Relaxed point defects in La2SrCu2O7 (I4mm)

Each is one defect in a periodic cell, named by the atoms that it adds and removes. Nearby atoms may have rearranged, and its site needn't be the most stable one. Unless it was free, the lattice is the bulk crystal's, which may come from another functional.

One O vacancy (Cu16La16O55Sr8, net moment 0.1 μB), relaxed in r2SCAN:
95
Lattice="-7.6883 7.6883 0 1.9225 -5.7658 -10.0421 -21.1415 9.6116 10.0421" pbc="T T T"
O -5.767 0.047 -8.297
O -7.641 1.921 -8.297
Cu -5.767 1.921 -8.235
O -1.917 -3.848 -8.104
O -3.848 -1.917 -8.104
Cu -1.924 -1.924 -8.075
La -7.66 0.028 -6.374
La -3.886 0.053 -6.373
La -7.635 3.802 -6.373
La -11.491 3.885 -6.378
O -1.95 -1.95 -6.078
O -5.759 -1.782 -6.088
O -9.471 1.929 -6.088
O -5.77 1.918 -5.992
O -11.53 3.846 -4.063
O -7.709 -0.021 -4.048
O -3.759 0 -4.032
O -7.689 3.929 -4.032
Sr -9.599 1.919 -3.617
Sr -5.751 1.937 -3.584
Sr -13.457 5.778 -3.617
Sr -9.567 5.81 -3.601
Cu -15.387 3.845 -1.954
Cu -11.533 3.844 -2.004
Cu -19.22 7.678 -1.954
Cu -15.377 7.688 -1.995
Cu -3.834 -0.003 -1.948
O -11.529 1.93 -1.894
O -7.697 1.914 -1.891
O -13.446 3.847 -1.894
Cu -7.691 3.854 -1.948
O -13.463 7.68 -1.891
O -3.841 1.919 -1.834
O -9.613 3.846 -1.848
O -5.77 3.847 -1.834
O -15.377 5.767 -1.833
O -11.53 5.764 -1.848
O -17.297 7.688 -1.833
O -1.866 -0.002 -1.64
O -7.69 5.822 -1.64
La -9.614 1.922 -0.075
La -5.799 1.89 -0.074
La -13.455 5.762 -0.075
La -21.112 9.642 -0.091
O -7.699 3.706 0.018
O -15.257 3.828 0.01
O -11.558 3.819 0.019
La -9.7 5.677 -0.041
La -17.209 5.855 -0.039
O -23.047 7.706 0.016
O -15.333 7.732 0.028
O -11.67 7.677 0.018
O -19.236 7.808 0.01
O -19.214 5.719 1.754
O -25.034 11.539 1.754
O -9.61 3.845 1.938
Cu -7.69 3.857 1.935
O -15.373 5.77 1.912
O -11.532 5.766 1.938
Cu -19.216 7.672 1.928
O -17.295 7.691 1.912
Cu -11.519 7.687 1.935
Cu -23.081 11.537 1.928
Cu -11.533 3.843 1.979
O -13.457 3.857 2.007
O -21.14 7.658 1.958
Cu -15.372 7.693 1.987
O -23.095 9.613 1.958
O -19.208 9.608 2.007
O -13.451 7.692 2.055
O -15.372 9.614 2.055
La -21.166 9.587 3.637
La -17.325 5.739 3.672
La -13.462 5.746 3.671
La -17.319 9.603 3.671
O -19.187 7.564 3.949
O -23.189 11.566 3.949
O -15.437 7.628 3.981
O -19.18 11.573 3.974
O -21.142 9.611 5.863
O -17.374 9.615 6.005
O -21.138 13.379 6.005
O -24.987 13.454 6.006
Sr -19.264 7.719 6.444
Sr -15.393 7.672 6.424
Sr -23.034 11.49 6.444
Sr -19.258 11.495 6.443
Cu -24.985 13.456 8.049
Cu -21.143 9.61 8.236
O -23.061 13.456 8.181
O -24.986 15.38 8.181
O -19.278 9.61 8.395
O -21.143 11.475 8.395
La -23.154 11.628 10.002
La -26.813 15.287 10.002
